Relaxed crystal structures

Ag2HgGeTe4 (I-4), relaxed in HSE06+D3:
{"group": "I-4", "cell": {"a": 6.321, "c": 12.264}, "sites": [["Ag", "2a", 0, 0, 0], ["Ag", "2c", 0, 0.5, 0.25], ["Hg", "2b", 0, 0, 0.5], ["Ge", "2d", 0, 0.5, 0.75], ["Te", "8g", 0.2334, 0.2586, 0.8695]]}

LiCuIn2Te4 (I-4), relaxed in HSEsol:
{"group": "I-4", "cell": {"a": 6.263, "c": 12.497}, "sites": [["Li", "2a", 0, 0, 0], ["Cu", "2c", 0, 0.5, 0.25], ["In", "2b", 0, 0, 0.5], ["In", "2d", 0, 0.5, 0.75], ["Te", "8g", 0.2308, 0.2586, 0.1287]]}
